Relaxed point defects in Ba4Hf2C2O7 (P4/nmm)

Each is one defect in a periodic cell, named by the atoms that it adds and removes. Nearby atoms may have rearranged, and its site needn't be the most stable one. Unless it was free, the lattice is the bulk crystal's, which may come from another functional.

One Ba vacancy (Ba31C16Hf16O56, charge -2), loosely relaxed in r2SCAN:
119
Lattice="11.8049 0 0 0 11.8049 0 0 0 15.3163" pbc="T T T"
Ba 4.433 1.475 0.008
O 7.378 1.476 0.028
Ba 10.325 1.476 0.008
Ba 1.475 4.432 0.011
Ba 7.379 4.424 0.003
O 1.475 7.377 0.028
Ba 4.425 7.378 0.006
O 7.378 7.377 0.023
Ba 10.331 7.38 0.006
Ba 1.476 10.325 0.004
Ba 7.379 10.332 0.008
O 2.953 -0.001 2.024
Hf 1.476 1.476 2.046
O -0.001 2.953 2.024
O 2.954 2.953 2.022
O -0.001 11.803 2.021
O 5.911 0.003 2.092
O 8.847 0.003 2.095
Hf 7.379 1.475 2.13
O 5.911 2.95 2.095
O 8.845 2.951 2.092
Hf 4.418 4.418 2.131
Hf 10.34 4.418 2.132
O 0.002 5.911 2.092
O 2.95 5.91 2.096
O 5.91 5.908 2.105
O 8.848 5.908 2.107
Hf 1.476 7.379 2.13
Hf 7.379 7.38 2.107
O 0.003 8.847 2.094
O 2.95 8.847 2.091
O 5.909 8.848 2.106
O 8.849 8.848 2.104
Hf 4.419 10.339 2.13
Hf 10.339 10.339 2.132
Ba 7.379 4.414 4.047
Ba 4.415 7.38 4.046
Ba 10.343 7.38 4.047
Ba 7.379 10.342 4.045
O 1.477 1.477 4.058
Ba 4.307 1.475 4.142
Ba 10.45 1.476 4.142
Ba 1.475 4.307 4.141
O 4.405 4.404 4.128
O 10.351 4.406 4.129
Ba 1.475 10.45 4.144
O 4.405 10.351 4.127
O 10.351 10.351 4.128
O 7.376 1.478 4.242
O 1.477 7.377 4.242
O 7.379 7.377 4.258
Ba 7.381 1.476 6.89
Ba 1.475 7.38 6.89
Ba 7.378 7.38 6.914
C 7.377 4.44 7.017
C 4.44 7.377 7.018
C 10.317 7.376 7.019
C 7.378 10.317 7.02
C 4.54 1.476 7.081
C 10.215 1.476 7.081
C 1.485 4.539 7.082
C 1.481 10.218 7.081
C 4.6 1.482 8.333
C 10.16 1.481 8.333
C 7.377 4.462 8.271
C 1.472 4.601 8.334
C 4.463 7.376 8.272
C 10.293 7.376 8.273
C 1.474 10.158 8.333
C 7.377 10.295 8.274
Ba 4.35 4.351 8.361
Ba 10.405 4.35 8.361
Ba 4.349 10.406 8.36
Ba 10.407 10.407 8.36
O 4.422 4.423 11.061
O 10.332 4.425 11.061
O 4.424 10.334 11.061
O 10.331 10.333 11.062
O 1.479 1.477 11.194
O 7.38 1.476 11.209
Ba 7.377 4.422 11.249
O 1.476 7.376 11.209
Ba 4.422 7.379 11.247
O 7.381 7.378 11.181
Ba 10.334 7.38 11.243
Ba 7.377 10.334 11.24
Ba 4.424 1.476 11.261
Ba 10.332 1.477 11.261
Ba 1.476 4.425 11.259
Ba 1.476 10.333 11.262
Hf 1.476 1.475 13.176
Hf 7.378 1.477 13.194
O 2.963 2.964 13.227
O 5.897 2.959 13.23
O 8.859 2.959 13.234
O 11.795 2.964 13.223
Hf 4.43 4.43 13.208
Hf 10.327 4.429 13.208
O 2.958 5.897 13.232
O 5.898 5.899 13.216
O 8.86 5.9 13.215
O 11.798 5.899 13.232
Hf 1.477 7.38 13.194
Hf 7.378 7.378 13.17
O 2.96 8.858 13.234
O 5.9 8.859 13.215
O 8.857 8.859 13.216
O 11.796 8.857 13.231
Hf 4.428 10.328 13.208
Hf 10.328 10.328 13.209
O 2.964 11.795 13.225
O 5.9 11.797 13.232
O 8.857 11.797 13.231
O 11.793 11.794 13.225
O 1.477 1.477 15.278
O 4.446 4.445 15.287
O 10.313 4.446 15.288
O 4.447 10.312 15.287
O 10.312 10.311 15.288

One Hf vacancy (Ba32C16Hf15O56, charge -2, atomic moments summing to 1.8 μB), loosely relaxed in r2SCAN:
119
Lattice="11.8049 0 0 0 11.8049 0 0 0 15.3163" pbc="T T T"
O 7.377 1.476 0.018
Ba 7.394 4.402 0
O 1.475 7.378 0.018
Ba 4.402 7.391 0.005
O 7.377 7.38 0.003
Ba 10.354 7.363 0
Ba 7.365 10.354 0.004
Ba 4.26 1.462 0.141
Ba 10.494 1.493 0.145
Ba 1.461 4.26 0.145
Ba 1.492 10.493 0.14
O 8.826 5.93 2.05
Hf 7.379 1.475 2.115
O 5.936 2.971 2.067
O 8.826 2.963 2.075
O 11.717 3.038 2.093
Hf 4.447 4.447 2.092
Hf 10.32 4.436 2.132
O 2.971 5.935 2.066
O 5.926 5.925 2.089
O 11.793 5.93 2.074
Hf 1.476 7.377 2.115
Hf 7.378 7.377 2.086
O 2.962 8.828 2.073
O 5.93 8.826 2.054
O 8.832 8.83 2.091
O 11.785 8.821 2.067
Hf 4.438 10.318 2.128
Hf 10.308 10.308 2.089
O 3.039 11.716 2.092
O 5.928 11.795 2.072
O 8.822 11.785 2.065
O 3.045 3.043 2.154
O 11.714 11.712 2.157
Ba 4.169 1.461 3.992
Ba 10.588 1.492 3.992
Ba 1.461 4.168 3.989
Ba 7.397 4.404 4.028
Ba 4.403 7.395 4.023
Ba 10.354 7.355 4.025
Ba 7.358 10.355 4.019
Ba 1.493 10.586 3.994
O 4.464 4.466 4.128
O 10.253 4.503 4.137
O 4.498 10.258 4.136
O 10.295 10.296 4.127
O 7.378 1.475 4.229
O 1.476 7.379 4.229
O 7.38 7.379 4.254
O 1.475 1.476 4.951
Ba 7.38 1.479 6.777
Ba 1.478 7.379 6.777
Ba 7.377 7.373 6.837
C 4.502 1.476 7.046
C 10.255 1.474 7.047
C 7.376 4.43 7.029
C 1.477 4.502 7.047
C 4.431 7.375 7.029
C 10.326 7.382 7.028
C 1.476 10.254 7.046
C 7.382 10.325 7.028
Ba 1.475 1.475 7.36
C 4.45 1.474 8.3
C 10.308 1.476 8.301
C 1.475 4.448 8.301
C 7.374 4.441 8.283
C 4.442 7.375 8.283
C 10.316 7.382 8.282
C 1.477 10.306 8.3
C 7.382 10.314 8.283
Ba 4.434 4.432 8.43
Ba 10.321 4.431 8.422
Ba 4.432 10.321 8.422
Ba 10.327 10.327 8.43
O 10.307 4.449 11.031
O 4.45 4.451 11.037
O 4.451 10.305 11.03
O 10.305 10.304 11.037
O 1.477 1.477 11.057
O 7.379 1.475 11.216
O 1.477 7.378 11.216
O 7.378 7.38 11.191
Ba 4.509 1.474 11.281
Ba 10.249 1.477 11.278
Ba 7.379 4.427 11.283
Ba 1.474 4.507 11.28
Ba 4.428 7.377 11.279
Ba 10.329 7.376 11.286
Ba 1.477 10.248 11.28
Ba 7.378 10.33 11.281
Hf 1.476 1.475 13.077
O 2.958 2.959 13.121
O 11.797 2.959 13.12
O 2.96 11.796 13.118
O 11.797 11.798 13.12
Hf 7.378 1.476 13.238
O 5.902 2.967 13.216
O 8.856 2.965 13.215
Hf 4.424 4.422 13.215
Hf 10.332 4.425 13.218
O 2.968 5.902 13.217
O 5.896 5.897 13.216
O 8.859 5.897 13.205
O 11.792 5.9 13.215
Hf 1.475 7.377 13.239
Hf 7.379 7.377 13.19
O 2.967 8.854 13.215
O 5.897 8.859 13.205
O 8.859 8.861 13.217
O 11.79 8.855 13.215
Hf 4.425 10.332 13.216
Hf 10.334 10.333 13.214
O 5.902 11.79 13.216
O 8.855 11.788 13.216
O 1.475 1.474 15.089
O 4.426 4.424 15.273
O 10.322 4.435 15.265
O 4.435 10.322 15.265
O 10.333 10.332 15.272

One Hf vacancy (Ba32C16Hf15O56, charge -4), loosely relaxed in r2SCAN:
119
Lattice="11.8049 0 0 0 11.8049 0 0 0 15.3163" pbc="T T T"
O 7.378 1.473 0.019
Ba 7.379 4.396 0.02
O 1.475 7.379 0.019
Ba 4.398 7.378 0.018
Ba 10.357 7.38 0.024
Ba 7.38 10.355 0.022
Ba 4.177 1.48 0.183
Ba 10.58 1.478 0.178
Ba 1.477 4.175 0.18
Ba 1.475 10.577 0.181
O 5.932 5.932 2.036
O 8.824 5.93 2.038
O 5.931 8.824 2.039
O 8.825 8.825 2.038
Hf 7.378 1.476 2.115
O 3.048 3.049 2.123
O 5.937 2.968 2.088
O 8.82 2.967 2.083
O 11.708 3.047 2.122
O 2.968 5.937 2.086
O 11.789 5.936 2.083
Hf 1.475 7.378 2.115
Hf 7.379 7.377 2.059
O 2.969 8.819 2.083
O 11.79 8.821 2.087
O 3.049 11.707 2.121
O 11.707 11.708 2.122
O 5.937 11.788 2.083
O 8.822 11.79 2.086
Hf 4.437 4.437 2.161
Hf 10.32 4.436 2.161
Hf 4.437 10.319 2.162
Hf 10.319 10.319 2.16
Ba 4.129 1.475 3.998
Ba 10.628 1.477 4.002
Ba 1.475 4.128 3.999
Ba 7.379 4.417 4.021
Ba 4.417 7.377 4.021
Ba 10.339 7.377 4.016
Ba 7.379 10.34 4.017
Ba 1.478 10.628 3.998
O 7.38 1.475 4.238
O 4.52 4.52 4.155
O 10.237 4.519 4.156
O 1.476 7.382 4.238
O 7.378 7.38 4.25
O 4.519 10.235 4.156
O 10.238 10.237 4.155
O 1.475 1.473 4.988
Ba 7.378 1.477 6.755
Ba 1.476 7.377 6.756
Ba 7.378 7.377 6.814
C 4.508 1.474 7.044
C 10.249 1.473 7.044
C 7.378 4.435 7.032
C 1.476 4.508 7.044
C 4.434 7.38 7.032
C 10.322 7.38 7.032
C 1.476 10.248 7.044
C 7.378 10.322 7.032
Ba 1.477 1.477 7.418
C 4.483 1.474 8.299
C 10.275 1.474 8.298
C 7.378 4.444 8.286
C 1.476 4.482 8.298
C 4.444 7.38 8.286
C 10.313 7.38 8.286
C 1.476 10.274 8.298
C 7.378 10.312 8.286
Ba 4.433 4.432 8.431
Ba 10.324 4.433 8.431
Ba 4.434 10.324 8.431
Ba 10.322 10.323 8.431
O 1.477 1.474 10.985
O 4.461 4.462 11.008
O 10.294 4.461 11.008
O 4.461 10.295 11.008
O 10.295 10.294 11.008
O 7.379 1.474 11.216
O 1.477 7.379 11.216
O 7.38 7.38 11.175
Ba 4.482 1.474 11.273
Ba 10.274 1.477 11.275
Ba 7.38 4.425 11.287
Ba 1.474 4.482 11.273
Ba 4.426 7.379 11.289
Ba 10.331 7.375 11.285
Ba 1.477 10.274 11.274
Ba 7.377 10.331 11.285
Hf 1.475 1.476 13.057
O 2.969 2.968 13.079
O 11.789 2.969 13.081
O 2.969 11.788 13.083
O 11.788 11.787 13.08
Hf 7.378 1.476 13.243
O 5.906 2.97 13.203
O 8.85 2.971 13.202
Hf 4.422 4.422 13.235
Hf 10.334 4.421 13.234
O 2.97 5.905 13.203
O 5.898 5.897 13.196
O 8.859 5.898 13.198
O 11.785 5.906 13.203
Hf 1.476 7.377 13.242
Hf 7.378 7.378 13.181
O 2.97 8.85 13.202
O 5.898 8.859 13.197
O 8.86 8.858 13.194
O 11.785 8.85 13.203
Hf 4.422 10.333 13.234
Hf 10.335 10.335 13.235
O 5.906 11.785 13.203
O 8.85 11.785 13.204
O 1.476 1.474 15.034
O 4.431 4.431 15.266
O 10.327 4.431 15.266
O 7.378 7.378 15.29
O 4.431 10.327 15.266
O 10.327 10.327 15.266

One Hf vacancy (Ba32C16Hf15O56, charge -1, atomic moments summing to 0.9 μB), loosely relaxed in r2SCAN:
119
Lattice="11.8049 0 0 0 11.8049 0 0 0 15.3163" pbc="T T T"
O 7.377 1.475 0.007
O 1.485 7.374 0.006
Ba 4.399 7.382 0.001
O 7.46 7.373 0.027
Ba 10.427 1.48 0.071
Ba 1.503 4.252 0.121
Ba 1.509 10.502 0.128
Ba 4.19 1.474 0.16
O 8.808 2.982 2.048
Hf 10.274 4.468 2.021
O 5.944 5.926 2.035
O 11.774 5.932 2.036
O 5.941 8.831 2.033
O 11.773 8.824 2.033
Hf 10.28 10.297 2.023
O 8.808 11.774 2.045
Hf 7.358 1.474 2.092
O 5.916 2.957 2.064
O 3.019 3.059 2.11
Hf 4.423 4.439 2.123
O 2.958 5.937 2.078
Hf 1.473 7.381 2.09
Hf 7.362 7.383 2.101
O 2.962 8.816 2.075
Hf 4.418 10.322 2.124
O 3.017 11.702 2.103
O 5.915 11.798 2.064
O 8.851 5.919 2.186
O 8.855 8.839 2.176
O 11.687 3.048 2.345
O 11.683 11.7 2.366
Ba 4.173 1.473 3.974
Ba 1.527 4.234 4.031
Ba 7.28 4.396 4.017
Ba 4.408 7.382 4.03
Ba 10.387 7.385 3.991
Ba 7.284 10.358 4.018
Ba 1.523 10.516 4.03
Ba 10.451 1.47 4.065
O 10.494 4.301 4.09
O 4.534 4.503 4.131
O 4.528 10.252 4.13
O 10.484 10.439 4.098
O 7.388 1.479 4.22
O 1.431 7.379 4.221
O 7.347 7.378 4.263
O 1.515 1.48 5.032
Ba 7.36 1.47 6.794
Ba 1.472 7.378 6.796
Ba 7.372 7.387 6.84
C 4.494 1.482 7.031
C 7.436 4.429 7.014
C 10.323 7.348 6.99
C 4.418 7.37 7.032
C 7.415 10.335 7.014
C 10.237 1.469 7.081
C 1.485 4.507 7.059
C 1.471 10.25 7.062
Ba 1.477 1.474 7.462
C 10.323 7.389 8.243
C 4.452 1.474 8.285
C 10.309 1.483 8.332
C 1.47 4.444 8.312
C 7.378 4.433 8.267
C 4.449 7.381 8.286
C 1.477 10.3 8.315
C 7.386 10.309 8.268
Ba 4.438 4.437 8.411
Ba 10.32 4.444 8.431
Ba 4.445 10.317 8.411
Ba 10.316 10.316 8.429
O 1.496 1.473 11.005
O 4.452 4.461 11.031
O 10.286 4.467 11.041
O 4.457 10.299 11.031
O 10.287 10.297 11.045
O 7.391 1.475 11.207
O 1.469 7.374 11.207
O 7.416 7.375 11.21
Ba 4.487 1.476 11.27
Ba 10.238 1.479 11.272
Ba 7.367 4.435 11.272
Ba 1.492 4.503 11.27
Ba 4.433 7.383 11.283
Ba 10.321 7.381 11.261
Ba 1.496 10.251 11.276
Ba 7.367 10.319 11.268
Hf 1.462 1.477 13.064
O 2.953 2.961 13.118
O 11.789 2.962 13.066
O 2.954 11.797 13.12
O 11.79 11.797 13.068
Hf 7.365 1.476 13.223
O 5.905 2.973 13.203
O 8.863 2.96 13.232
Hf 4.419 4.423 13.212
Hf 10.333 4.422 13.175
O 2.961 5.898 13.21
O 5.904 5.9 13.222
O 8.868 5.889 13.242
O 11.783 5.901 13.219
Hf 1.477 7.378 13.223
Hf 7.387 7.379 13.207
O 2.961 8.856 13.212
O 5.904 8.854 13.221
O 8.868 8.868 13.243
O 11.781 8.854 13.218
Hf 4.418 10.332 13.21
Hf 10.334 10.336 13.176
O 5.905 11.783 13.201
O 8.862 11.795 13.23
O 1.39 1.477 15.059
O 4.43 4.435 15.262
Ba 7.326 4.394 15.3
O 10.391 4.365 15.282
Ba 10.372 7.378 15.275
O 4.428 10.325 15.26
Ba 7.32 10.359 15.299
O 10.396 10.397 15.284

One Hf vacancy (Ba32C16Hf15O56, charge -3, atomic moments summing to 0.9 μB), relaxed in r2SCAN:
119
Lattice="11.8049 0 0 0 11.8049 0 0 0 15.3163" pbc="T T T"
O 7.378 1.474 0.021
Ba 7.375 4.406 0.015
O 1.476 7.378 0.02
Ba 4.406 7.374 0.017
Ba 10.35 7.381 0.019
Ba 7.382 10.348 0.02
Ba 4.24 1.484 0.168
Ba 10.516 1.469 0.168
Ba 1.483 4.242 0.169
Ba 1.469 10.517 0.167
O 5.933 5.932 2.042
O 8.825 8.824 2.043
Hf 7.378 1.475 2.124
O 3.045 3.046 2.099
O 5.937 2.967 2.084
O 8.823 2.965 2.074
O 11.716 3.04 2.089
Hf 4.438 4.437 2.149
Hf 10.321 4.436 2.139
O 2.968 5.937 2.084
O 8.827 5.928 2.055
O 11.791 5.933 2.074
Hf 1.476 7.377 2.124
Hf 7.378 7.378 2.069
O 2.965 8.823 2.075
O 5.929 8.827 2.056
O 11.79 8.82 2.084
Hf 4.436 10.32 2.142
Hf 10.32 10.319 2.149
O 3.041 11.715 2.088
O 11.71 11.711 2.099
O 5.933 11.791 2.075
O 8.82 11.789 2.084
Ba 4.148 1.474 3.984
Ba 10.609 1.475 3.984
Ba 1.476 4.148 3.984
Ba 7.378 4.418 4.024
Ba 4.417 7.376 4.022
Ba 10.341 7.377 4.02
Ba 7.379 10.341 4.02
Ba 1.477 10.609 3.984
O 4.507 4.504 4.147
O 10.271 4.483 4.141
O 10.251 10.248 4.147
O 4.485 10.27 4.142
O 7.379 1.477 4.237
O 1.476 7.381 4.237
O 7.379 7.379 4.251
O 1.474 1.474 4.957
Ba 7.377 1.478 6.767
Ba 1.476 7.376 6.768
Ba 7.379 7.375 6.828
C 4.502 1.478 7.048
C 10.254 1.471 7.048
C 7.384 4.431 7.032
C 1.48 4.502 7.048
C 4.432 7.383 7.032
C 10.325 7.374 7.032
C 1.473 10.255 7.048
C 7.374 10.325 7.032
Ba 1.477 1.477 7.362
C 4.454 1.475 8.302
C 10.304 1.475 8.302
C 7.377 4.441 8.286
C 1.475 4.452 8.302
C 4.442 7.378 8.286
C 10.315 7.379 8.286
C 1.476 10.303 8.302
C 7.378 10.314 8.286
Ba 4.434 4.434 8.427
Ba 10.324 4.434 8.427
Ba 4.432 10.323 8.425
Ba 10.323 10.322 8.426
O 1.478 1.475 11.038
O 4.451 4.45 11.02
O 10.304 4.45 11.021
O 4.451 10.304 11.022
O 10.304 10.305 11.02
O 7.379 1.475 11.219
O 1.477 7.379 11.219
O 7.379 7.379 11.179
Ba 4.507 1.478 11.281
Ba 10.25 1.474 11.283
Ba 7.376 4.43 11.288
Ba 1.477 4.508 11.281
Ba 4.43 7.374 11.288
Ba 10.328 7.378 11.285
Ba 1.473 10.249 11.285
Ba 7.38 10.327 11.287
Hf 1.476 1.475 13.063
O 2.96 2.961 13.105
O 11.797 2.961 13.106
O 2.962 11.796 13.108
O 11.796 11.797 13.105
Hf 7.378 1.476 13.248
O 5.903 2.966 13.209
O 8.854 2.966 13.208
Hf 4.425 4.425 13.23
Hf 10.332 4.425 13.23
O 2.966 5.902 13.21
O 5.897 5.897 13.195
O 8.86 5.898 13.196
O 11.79 5.903 13.208
Hf 1.476 7.378 13.247
Hf 7.378 7.378 13.183
O 2.967 8.854 13.208
O 5.897 8.859 13.195
O 8.86 8.859 13.194
O 11.79 8.853 13.21
Hf 4.425 10.331 13.232
Hf 10.333 10.332 13.231
O 5.903 11.79 13.208
O 8.854 11.79 13.21
O 1.475 1.477 15.064
O 4.436 4.435 15.265
O 10.32 4.437 15.265
O 7.378 7.377 15.298
O 4.438 10.32 15.266
O 10.321 10.322 15.265

One C vacancy (Ba32C15Hf16O56, charge -2), loosely relaxed in r2SCAN:
119
Lattice="11.8049 0 0 0 11.8049 0 0 0 15.3163" pbc="T T T"
O 1.468 1.476 0.026
O 7.384 1.476 0.026
Ba 10.328 1.476 0.021
Ba 1.483 4.42 0.005
Ba 7.372 4.421 0.005
O 1.476 7.377 0.026
O 7.375 7.378 0.026
Ba 10.327 7.38 0
Ba 1.483 10.335 0.004
Ba 7.373 10.334 0.004
O 0.008 0.005 2.104
O 2.947 0.002 2.077
O 5.908 0.001 2.075
O 8.844 0.004 2.106
Hf 1.487 1.475 2.124
Hf 7.367 1.476 2.125
O 0.009 2.947 2.108
O 8.844 2.947 2.103
O 2.945 2.951 2.075
O 5.907 2.95 2.077
Hf 4.426 4.415 2.13
Hf 10.328 4.418 2.144
O 0.005 5.909 2.094
O 2.943 5.908 2.094
O 5.91 5.908 2.091
O 8.849 5.909 2.096
Hf 1.478 7.379 2.109
Hf 7.375 7.379 2.11
O 0.004 8.847 2.095
O 2.944 8.848 2.091
O 5.91 8.849 2.094
O 8.848 8.847 2.094
Hf 4.426 10.34 2.13
Hf 10.328 10.337 2.145
Ba 4.427 7.378 4.04
Ba 10.327 1.476 4.14
Ba 1.485 4.407 4.073
O 4.426 4.42 4.125
Ba 7.37 4.406 4.071
O 10.328 4.432 4.134
Ba 10.329 7.379 4.056
Ba 1.484 10.349 4.068
O 4.426 10.338 4.125
Ba 7.37 10.349 4.073
O 10.329 10.324 4.135
O 1.532 1.476 4.227
Ba 4.426 1.476 4.205
O 7.322 1.476 4.227
O 1.474 7.378 4.251
O 7.38 7.377 4.252
Ba 1.505 7.378 6.919
Ba 7.348 7.38 6.919
C 1.445 4.468 7.036
C 7.407 4.472 7.037
C 4.427 7.378 6.972
C 10.329 7.378 7.036
C 1.446 10.285 7.037
C 7.408 10.288 7.037
Ba 1.696 1.477 7.078
Ba 7.158 1.475 7.078
C 10.329 1.476 7.095
C 4.426 1.476 7.743
C 4.427 7.378 8.23
Ba 4.425 4.248 8.29
C 1.437 4.458 8.29
C 7.418 4.457 8.29
C 10.329 7.378 8.29
C 1.435 10.299 8.291
C 7.416 10.299 8.29
Ba 4.426 10.508 8.29
C 10.329 1.476 8.352
Ba 10.329 4.39 8.403
Ba 10.327 10.366 8.402
Ba 4.426 1.476 11.077
O 4.427 4.389 11.096
O 10.328 4.429 11.079
O 10.33 10.328 11.079
O 4.425 10.369 11.096
O 1.473 1.476 11.198
O 7.382 1.477 11.197
O 1.469 7.379 11.191
Ba 4.425 7.379 11.19
O 7.384 7.376 11.191
Ba 10.328 1.476 11.281
Ba 1.489 4.422 11.254
Ba 7.365 4.421 11.256
Ba 10.328 7.379 11.268
Ba 1.488 10.333 11.256
Ba 7.365 10.334 11.256
Hf 1.489 1.476 13.191
Hf 7.364 1.476 13.19
O 2.948 2.961 13.245
O 5.904 2.96 13.241
O 8.858 2.96 13.237
O 11.799 2.96 13.234
Hf 4.426 4.413 13.198
Hf 10.329 4.425 13.222
O 2.957 5.897 13.222
O 5.896 5.897 13.223
O 8.858 5.896 13.233
O 11.8 5.897 13.235
Hf 1.483 7.379 13.184
Hf 7.371 7.378 13.184
O 2.957 8.86 13.225
O 5.896 8.859 13.221
O 8.858 8.86 13.236
O 11.8 8.86 13.234
Hf 4.426 10.342 13.199
Hf 10.329 10.33 13.222
O 2.949 11.796 13.241
O 5.905 11.795 13.244
O 8.858 11.797 13.235
O 11.8 11.796 13.236
Ba 4.426 1.475 15.315
O 4.428 4.436 15.296
O 10.331 4.426 15.305
Ba 4.425 7.379 15.307
O 4.428 10.322 15.296
O 10.33 10.333 15.305

One C vacancy (Ba32C15Hf16O56, charge +1, atomic moments summing to 0.5 μB), loosely relaxed in r2SCAN:
119
Lattice="11.8049 0 0 0 11.8049 0 0 0 15.3163" pbc="T T T"
O 1.478 1.474 0.024
Ba 4.424 1.478 0.002
O 7.373 1.473 0.023
Ba 10.33 1.48 0.001
Ba 1.473 4.426 0.007
Ba 7.381 4.429 0.001
O 1.488 7.379 0.031
Ba 4.428 7.38 0.014
O 7.362 7.379 0.031
Ba 10.328 7.378 0.002
Ba 1.474 10.326 0.002
Ba 7.379 10.324 0.007
O 0.009 0.006 2.096
O 2.954 0.017 2.096
O 5.898 0.018 2.095
O 8.846 0.008 2.096
Hf 1.474 1.477 2.086
Hf 7.379 1.476 2.086
O 0.009 2.944 2.1
O 2.954 2.934 2.098
O 5.899 2.934 2.098
O 8.844 2.944 2.097
Hf 4.426 4.426 2.14
Hf 10.329 4.429 2.132
O 0.006 5.909 2.086
O 2.947 5.906 2.109
O 5.906 5.905 2.109
O 8.847 5.909 2.087
Hf 1.475 7.378 2.098
Hf 7.378 7.378 2.096
O 0.006 8.849 2.088
O 8.848 8.847 2.087
O 2.947 8.852 2.111
O 5.905 8.85 2.113
Hf 4.427 10.33 2.14
Hf 10.329 10.328 2.131
Ba 4.427 1.475 4.024
Ba 10.328 1.476 4.021
Ba 1.471 4.429 4.039
Ba 7.383 4.428 4.04
Ba 4.426 7.376 4.041
Ba 10.33 7.377 4.039
Ba 1.471 10.33 4.039
Ba 7.383 10.331 4.034
O 4.426 4.38 4.134
O 10.327 4.427 4.12
O 10.327 10.329 4.12
O 4.425 10.379 4.134
O 1.5 1.474 4.273
O 7.354 1.474 4.273
O 1.472 7.38 4.257
O 7.384 7.38 4.256
Ba 1.424 1.48 6.865
Ba 7.427 1.476 6.864
Ba 1.464 7.374 6.87
Ba 7.389 7.377 6.869
C 10.326 1.472 7.015
C 1.526 4.415 7.037
C 7.325 4.415 7.036
C 10.329 7.379 7.036
C 1.527 10.343 7.036
C 7.325 10.342 7.037
C 4.428 7.382 7.057
C 4.43 1.48 7.685
C 10.331 1.475 8.27
C 1.488 4.378 8.291
C 7.366 4.377 8.291
C 4.427 7.377 8.312
C 10.327 7.38 8.291
C 1.488 10.375 8.29
C 7.366 10.377 8.292
Ba 10.333 4.438 8.456
Ba 4.424 4.479 8.466
Ba 4.428 10.278 8.466
Ba 10.328 10.319 8.458
O 4.426 4.406 11.057
O 10.327 4.432 11.07
O 10.327 10.324 11.07
O 4.427 10.35 11.056
O 1.525 1.473 11.194
O 7.332 1.473 11.193
O 1.478 7.379 11.208
O 7.377 7.38 11.208
Ba 4.427 1.476 11.303
Ba 10.329 1.474 11.28
Ba 1.474 4.434 11.285
Ba 7.378 4.434 11.291
Ba 4.427 7.377 11.308
Ba 10.329 7.377 11.289
Ba 1.473 10.325 11.29
Ba 7.378 10.325 11.29
O 2.968 0.003 13.23
O 5.886 0.003 13.231
Hf 1.476 1.476 13.188
Hf 7.377 1.476 13.187
O 2.967 2.95 13.229
O 5.885 2.948 13.228
O 8.858 2.954 13.217
O 11.801 2.955 13.215
Hf 4.427 4.427 13.242
Hf 10.329 4.428 13.23
O 2.958 5.894 13.231
O 5.894 5.895 13.232
O 8.859 5.897 13.239
O 11.8 5.895 13.241
Hf 1.472 7.378 13.197
Hf 7.38 7.378 13.197
O 2.959 8.861 13.23
O 5.895 8.862 13.228
O 8.859 8.861 13.239
O 11.798 8.86 13.238
Hf 4.427 10.329 13.242
Hf 10.329 10.329 13.23
O 8.857 11.802 13.218
O 11.8 11.802 13.219
O 4.428 4.424 15.304
O 10.33 4.414 15.297
O 4.428 10.334 15.304
O 10.33 10.344 15.297
